Relaxed crystal structures

LaAg5In2 (P4/mmm), relaxed in r2SCAN:
{"group": "P4/mmm", "cell": {"a": 4.839, "c": 7.341}, "sites": [["La", "1a", 0, 0, 0], ["Ag", "1b", 0, 0, 0.5], ["Ag", "4i", 0, 0.5, 0.2862], ["In", "1c", 0.5, 0.5, 0], ["In", "1d", 0.5, 0.5, 0.5]]}

LaAg5In2 (Pnma), relaxed in r2SCAN:
{"group": "Pnma", "cell": {"a": 9.036, "b": 7.579, "c": 10.246}, "sites": [["La", "4c", 0.2591, 0.25, 0.1145], ["Ag", "8d", 0.6127, 0.0623, 0.1264], ["Ag", "8d", 0.5603, 0.0545, 0.649], ["Ag", "4c", 0.3042, 0.25, 0.7475], ["In", "4c", 0.056, 0.25, 0.6021], ["In", "4c", 0.369, 0.25, 0.4734]]}

LaAg5In2 (R-3m), relaxed in r2SCAN:
{"group": "R-3m", "cell": {"a": 5.442, "c": 20.017}, "sites": [["La", "3a", 0, 0, 0], ["Ag", "9d", 0.5, 0, 0.5], ["Ag", "6c", 0, 0, 0.2864], ["In", "6c", 0, 0, 0.4243]]}

LaAg5In2 (P21/m), relaxed in r2SCAN:
{"group": "P2_1/m", "cell": {"a": 5.19, "b": 4.874, "c": 66.294, "beta": 91.11}, "sites": [["La", "2e", 0.8026, 0.25, 0.0277], ["La", "2e", 0.8287, 0.25, 0.1385], ["La", "2e", 0.8226, 0.25, 0.2504], ["La", "2e", 0.7707, 0.25, 0.9169], ["La", "2e", 0.7461, 0.25, 0.8064], ["In", "2e", 0.7735, 0.25, 0.0832], ["In", "2e", 0.7918, 0.25, 0.1945], ["In", "2e", 0.7444, 0.25, 0.9722], ["In", "2e", 0.7169, 0.25, 0.8615], ["In", "2e", 0.7116, 0.25, 0.753], ["In", "2e", 0.8097, 0.25, 0.3019], ["In", "2e", 0.8065, 0.25, 0.3895], ["In", "2e", 0.8288, 0.25, 0.4777], ["In", "2e", 0.8524, 0.25, 0.5663], ["In", "2e", 0.872, 0.25, 0.6561], ["Ag", "2e", 0.8011, 0.25, 0.3454], ["Ag", "2e", 0.8155, 0.25, 0.4335], ["Ag", "2e", 0.8384, 0.25, 0.522], ["Ag", "2e", 0.859, 0.25, 0.6109], ["Ag", "2e", 0.8764, 0.25, 0.7022], ["Ag", "2e", 0.3092, 0.25, 0.0013], ["Ag", "2e", 0.3235, 0.25, 0.0541], ["Ag", "2e", 0.3351, 0.25, 0.1121], ["Ag", "2e", 0.3493, 0.25, 0.1649], ["Ag", "2e", 0.336, 0.25, 0.2225], ["Ag", "2e", 0.317, 0.25, 0.279], ["Ag", "2e", 0.3081, 0.25, 0.323], ["Ag", "2e", 0.3065, 0.25, 0.3673], ["Ag", "2e", 0.3157, 0.25, 0.4115], ["Ag", "2e", 0.3263, 0.25, 0.4558], ["Ag", "2e", 0.338, 0.25, 0.5001], ["Ag", "2e", 0.3503, 0.25, 0.5442], ["Ag", "2e", 0.3604, 0.25, 0.5885], ["Ag", "2e", 0.3692, 0.25, 0.6324], ["Ag", "2e", 0.3812, 0.25, 0.6761], ["Ag", "2e", 0.3814, 0.25, 0.719], ["Ag", "2e", 0.2481, 0.25, 0.779], ["Ag", "2e", 0.2642, 0.25, 0.8324], ["Ag", "2e", 0.2774, 0.25, 0.8904], ["Ag", "2e", 0.2901, 0.25, 0.9434]]}

LaAg5In2 (Pm), relaxed in r2SCAN:
{"group": "Pm", "cell": {"a": 9.134, "b": 11.325, "c": 11.519, "beta": 89.98}, "sites": [["In", "1a", 0.26, 0, 0.565], ["La", "1b", 0.2749, 0.5, 0.5108], ["La", "1a", 0.7677, 0, 0.8912], ["La", "1b", 0.7746, 0.5, 0.8843], ["La", "2c", 0.747, 0.2478, 0.3948], ["La", "2c", 0.2333, 0.2489, 0.0145], ["In", "1a", 0.1394, 0, 0.8174], ["In", "1b", 0.1461, 0.5, 0.8056], ["In", "1a", 0.6568, 0, 0.6034], ["In", "1b", 0.6532, 0.5, 0.5963], ["In", "2c", 0.8553, 0.2505, 0.0983], ["In", "2c", 0.3662, 0.2565, 0.3003], ["Ag", "1a", 0.31, 0, 0.1977], ["Ag", "1b", 0.3257, 0.5, 0.2067], ["Ag", "1a", 0.815, 0, 0.2181], ["Ag", "1b", 0.8304, 0.5, 0.1929], ["Ag", "2c", 0.6826, 0.2512, 0.688], ["Ag", "2c", 0.1852, 0.2527, 0.7206], ["Ag", "1a", 0.0552, 0, 0.0475], ["Ag", "1b", 0.0767, 0.5, 0.0441], ["In", "1a", 0.5264, 0, 0.3745], ["Ag", "1b", 0.5801, 0.5, 0.361], ["Ag", "2c", 0.9301, 0.2499, 0.864], ["Ag", "2c", 0.4232, 0.2304, 0.539], ["In", "1a", 0.4222, 0, 0.9696], ["In", "1b", 0.4236, 0.5, 0.9662], ["Ag", "1a", 0.9621, 0, 0.4426], ["Ag", "1b", 0.9072, 0.5, 0.4343], ["Ag", "2c", 0.5964, 0.2514, 0.9336], ["In", "2c", 0.1079, 0.2342, 0.4741], ["Ag", "2c", 0.0654, 0.133, 0.2526], ["Ag", "2c", 0.0745, 0.3741, 0.2672], ["Ag", "2c", 0.5717, 0.1284, 0.1504], ["Ag", "2c", 0.5781, 0.3722, 0.1459], ["Ag", "2c", 0.9353, 0.1221, 0.6534], ["Ag", "2c", 0.9405, 0.3771, 0.6435], ["Ag", "2c", 0.4386, 0.1227, 0.761], ["Ag", "2c", 0.4405, 0.3778, 0.7529]]}

LaAg5In2 (C2/m), relaxed in r2SCAN:
{"group": "C2/m", "cell": {"a": 17.023, "b": 9.809, "c": 14.293, "beta": 90.07}, "sites": [["La", "2a", 0, 0, 0], ["La", "4i", 0.003, 0, 0.6647], ["La", "4i", 0.3244, 0, 0.0154], ["La", "4i", 0.3324, 0, 0.3267], ["Ag", "2d", 0, 0.5, 0.5], ["Ag", "4f", 0.25, 0.25, 0.5], ["Ag", "4i", 0.1663, 0, 0.8397], ["Ag", "4i", 0.4919, 0, 0.1674], ["Ag", "8j", 0.0161, 0.3464, 0.3358], ["Ag", "8j", 0.0786, 0.2416, 0.1638], ["Ag", "8j", 0.0816, 0.249, 0.516], ["Ag", "8j", 0.1626, 0.1699, 0.9992], ["Ag", "8j", 0.1641, 0.1993, 0.3338], ["Ag", "8j", 0.1841, 0.1478, 0.6655], ["Ag", "8j", 0.251, 0.2528, 0.8384], ["In", "4g", 0, 0.3364, 0], ["In", "4i", 0.1588, 0, 0.4849], ["In", "4i", 0.1649, 0, 0.1766], ["In", "4i", 0.3366, 0, 0.7712], ["In", "4i", 0.3351, 0, 0.5654], ["In", "8j", 0.0862, 0.2461, 0.8157]]}

LaAg5In2 (C2/m), relaxed in r2SCAN:
{"group": "C2/m", "cell": {"a": 19.903, "b": 9.777, "c": 12.333, "beta": 96.04}, "sites": [["La", "2a", 0, 0, 0], ["La", "4i", 0.5678, 0, 0.2296], ["La", "4i", 0.1034, 0, 0.444], ["La", "4i", 0.2213, 0, 0.891], ["In", "4i", 0.7343, 0, 0.6373], ["In", "4i", 0.5968, 0, 0.7072], ["In", "4g", 0, 0.3362, 0], ["Ag", "8j", 0.0547, 0.165, 0.2162], ["Ag", "8j", 0.1153, 0.3448, 0.4618], ["Ag", "8j", 0.1632, 0.2026, 0.666], ["Ag", "8j", 0.2156, 0.35, 0.8619], ["Ag", "2d", 0, 0.5, 0.5], ["In", "4i", 0.0598, 0, 0.7154], ["Ag", "4i", 0.6138, 0, 0.9566], ["Ag", "4i", 0.163, 0, 0.1664], ["In", "4i", 0.7358, 0, 0.3792], ["Ag", "8j", 0.0195, 0.2507, 0.6122], ["Ag", "8j", 0.0818, 0.24, 0.8403], ["In", "8j", 0.1514, 0.2473, 0.0542], ["Ag", "8j", 0.1886, 0.2542, 0.2824], ["Ag", "4f", 0.25, 0.25, 0.5]]}

LaAg5In2 (P1), relaxed in r2SCAN:
{"group": "P1", "cell": {"a": 9.812, "b": 9.806, "c": 14.309, "alpha": 89.82, "beta": 90.02, "gamma": 120.04}, "sites": [["La", "1a", 0, 0, 0], ["La", "1a", 0.0088, 0.0011, 0.3383], ["La", "1a", 0.0081, -0.0004, 0.6721], ["La", "1a", 0.3391, 0.6575, 0.9847], ["La", "1a", 0.6819, 0.3424, 0.0131], ["La", "1a", 0.3403, 0.6679, 0.673], ["La", "1a", 0.6727, 0.3324, 0.3254], ["In", "1a", 0.3415, 0.6706, 0.2262], ["In", "1a", 0.3409, 0.6673, 0.4306], ["In", "1a", 0.671, 0.3299, 0.7698], ["In", "1a", 0.6744, 0.3345, 0.5632], ["In", "1a", 0.3426, 0.0006, -0.0002], ["Ag", "1a", 0.671, 0.001, -0.0002], ["Ag", "1a", 0.0043, 0.3293, 0], ["Ag", "1a", 0.0132, 0.6748, -0.0012], ["Ag", "1a", 0.6753, 0.6693, -0.0002], ["Ag", "1a", 0.3394, 0.3249, 0.0008], ["Ag", "1a", 0.6485, 0.6701, 0.3327], ["Ag", "1a", 0.6471, 0.9702, 0.333], ["Ag", "1a", 0.3373, 0.9648, 0.3333], ["Ag", "1a", 0.0355, 0.6692, 0.3325], ["Ag", "1a", 0.0357, 0.3612, 0.3323], ["Ag", "1a", 0.3383, 0.3689, 0.3336], ["Ag", "1a", 0.3706, 0.331, 0.6664], ["Ag", "1a", 0.3758, 0.0387, 0.6653], ["Ag", "1a", 0.6774, 0.0328, 0.6655], ["Ag", "1a", 0.9743, 0.33, 0.6661], ["Ag", "1a", 0.9667, 0.6292, 0.6653], ["Ag", "1a", 0.6753, 0.6377, 0.6666], ["Ag", "1a", 0.5132, 0.0109, 0.1649], ["Ag", "1a", 0.0025, 0.4993, 0.162], ["Ag", "1a", 0.5098, 0.4998, 0.1619], ["Ag", "1a", 0.5031, -0.0094, 0.8346], ["Ag", "1a", 0.0084, 0.4994, 0.8382], ["Ag", "1a", 0.5039, 0.5002, 0.8377], ["Ag", "1a", 0.172, 0.3308, 0.1606], ["Ag", "1a", 0.6821, 0.8387, 0.1615], ["Ag", "1a", 0.1686, 0.8402, 0.1624], ["Ag", "1a", 0.8418, 0.6703, 0.8378], ["Ag", "1a", 0.3279, 0.1595, 0.8362], ["Ag", "1a", 0.8439, 0.161, 0.8367], ["In", "1a", 0.8407, 0.6686, 0.1754], ["In", "1a", 0.3381, 0.1702, 0.183], ["In", "1a", 0.8437, 0.1667, 0.1758], ["In", "1a", 0.1733, 0.3336, 0.8249], ["In", "1a", 0.6747, 0.8322, 0.8253], ["In", "1a", 0.1694, 0.8283, 0.8175], ["Ag", "1a", 0.5062, -0.0024, 0.4996], ["Ag", "1a", 0.0118, 0.5024, 0.4993], ["Ag", "1a", 0.5063, 0.5027, 0.5005], ["In", "1a", 0.1667, 0.3179, 0.5144], ["In", "1a", 0.6905, 0.8421, 0.5136], ["In", "1a", 0.167, 0.8421, 0.515], ["Ag", "1a", 0.8407, 0.666, 0.4839], ["Ag", "1a", 0.3431, 0.1685, 0.4816], ["Ag", "1a", 0.8404, 0.1683, 0.4837]]}

La8Ag35In13 (Pm), no spin, relaxed in r2SCAN:
{"group": "Pm", "cell": {"a": 9.09, "b": 11.428, "c": 11.512, "beta": 89.9}, "sites": [["La", "1a", 0.26, 0, 0.565], ["La", "1b", 0.2716, 0.5, 0.5582], ["La", "1a", 0.7662, 0, 0.9329], ["La", "1b", 0.7686, 0.5, 0.9311], ["La", "2c", 0.736, 0.2587, 0.4342], ["La", "2c", 0.2278, 0.2497, 0.0552], ["In", "1a", 0.1376, 0, 0.8502], ["In", "1b", 0.1404, 0.5, 0.8467], ["In", "1a", 0.6433, 0, 0.648], ["In", "1b", 0.6454, 0.5, 0.6403], ["In", "2c", 0.853, 0.2486, 0.1401], ["In", "2c", 0.3582, 0.2506, 0.3451], ["Ag", "1a", 0.3131, 0, 0.2516], ["Ag", "1b", 0.319, 0.5, 0.2543], ["Ag", "1a", 0.8166, 0, 0.2373], ["Ag", "1b", 0.8209, 0.5, 0.2356], ["Ag", "2c", 0.6762, 0.2513, 0.7336], ["Ag", "2c", 0.1786, 0.2492, 0.7567], ["Ag", "1a", 0.0668, 0, 0.087], ["Ag", "1b", 0.0733, 0.5, 0.0849], ["In", "1a", 0.5654, 0, 0.4007], ["Ag", "1b", 0.5713, 0.5, 0.4047], ["Ag", "2c", 0.9235, 0.2495, 0.904], ["Ag", "2c", 0.4234, 0.2486, 0.5848], ["In", "1a", 0.4129, 0, 1.0149], ["In", "1b", 0.4136, 0.5, 1.0123], ["Ag", "1a", 0.903, 0, 0.4774], ["Ag", "1b", 0.9144, 0.5, 0.4777], ["Ag", "2c", 0.5933, 0.2522, 0.9759], ["In", "2c", 0.0885, 0.2509, 0.5135], ["Ag", "2c", 0.0629, 0.1282, 0.3036], ["Ag", "2c", 0.0657, 0.3719, 0.3002], ["Ag", "2c", 0.567, 0.1317, 0.1872], ["Ag", "2c", 0.5691, 0.3722, 0.1896], ["Ag", "2c", 0.9285, 0.1215, 0.6888], ["Ag", "2c", 0.9307, 0.3789, 0.6901], ["Ag", "2c", 0.4318, 0.1227, 0.8046], ["Ag", "2c", 0.432, 0.3779, 0.8013]]}

LaAg5In2 (Cm), relaxed in r2SCAN:
{"group": "Cm", "cell": {"a": 16.948, "b": 9.843, "c": 14.301, "beta": 90.26}, "sites": [["La", "2a", 0, 0, 0], ["La", "2a", 0.0002, 0, 0.3373], ["La", "2a", 0.0022, 0, 0.6739], ["La", "2a", 0.3326, 0, 0.0109], ["La", "2a", 0.3342, 0, 0.3238], ["La", "2a", 0.6673, 0, 0.6725], ["La", "2a", 0.6667, 0, 0.9848], ["Ag", "2a", 0.1687, 0, 0.4836], ["Ag", "2a", 0.4946, 0, 0.8402], ["Ag", "2a", 0.4975, 0, 0.1622], ["Ag", "2a", 0.503, 0, 0.4993], ["Ag", "2a", 0.8384, 0, 0.1612], ["Ag", "4b", 0.0166, 0.346, 0.3323], ["Ag", "4b", 0.0818, 0.2442, 0.1616], ["Ag", "4b", 0.1656, 0.1695, 0.9998], ["Ag", "4b", 0.1662, 0.193, 0.332], ["Ag", "4b", 0.1837, 0.1483, 0.6652], ["Ag", "4b", 0.2493, 0.2542, 0.4991], ["Ag", "4b", 0.2495, 0.2571, 0.8365], ["Ag", "4b", 0.2516, 0.2462, 0.1619], ["Ag", "4b", 0.3193, 0.3498, 0.3318], ["Ag", "4b", 0.3352, 0.303, 0.6652], ["Ag", "4b", 0.3346, 0.3333, 0], ["Ag", "4b", 0.4167, 0.2481, 0.4822], ["Ag", "4b", 0.4189, 0.2581, 0.8363], ["Ag", "4b", 0.4832, 0.1521, 0.665], ["Ag", "4b", 0.4994, 0.1698, 0.0005], ["In", "2a", 0.1628, 0, 0.8389], ["In", "2a", 0.1659, 0, 0.1739], ["In", "2a", 0.3339, 0, 0.5602], ["In", "2a", 0.3353, 0, 0.7657], ["In", "2a", 0.6675, 0, 0.226], ["In", "2a", 0.6667, 0, 0.4293], ["In", "2a", 0.8351, 0, 0.8252], ["In", "2a", 0.843, 0, 0.5133], ["In", "4b", 0.0798, 0.2369, 0.5141], ["In", "4b", 0.0829, 0.2629, 0.8237], ["In", "4b", 0.4174, 0.2508, 0.1756]]}

LaAg5In2 (P21/m), relaxed in r2SCAN:
{"group": "P2_1/m", "cell": {"a": 12.515, "b": 4.804, "c": 12.645, "beta": 116.8}, "sites": [["La", "2e", 0.0847, 0.25, 0.349], ["La", "2e", 0.701, 0.25, 0.172], ["Ag", "2e", 0.0036, 0.25, 0.0646], ["Ag", "2e", 0.2578, 0.25, 0.1873], ["Ag", "2e", 0.3242, 0.25, 0.6231], ["Ag", "2e", 0.3772, 0.25, 0.0299], ["Ag", "2e", 0.4184, 0.25, 0.4513], ["Ag", "2e", 0.5157, 0.25, 0.2858], ["Ag", "2e", 0.6014, 0.25, 0.695], ["Ag", "2e", 0.755, 0.25, 0.953], ["Ag", "2e", 0.8618, 0.25, 0.797], ["Ag", "2e", 0.8732, 0.25, 0.4523], ["In", "2e", 0.107, 0.25, 0.6495], ["In", "2e", 0.1189, 0.25, 0.8936], ["In", "2e", 0.4988, 0.25, 0.8661], ["In", "2e", 0.6968, 0.25, 0.5285]]}
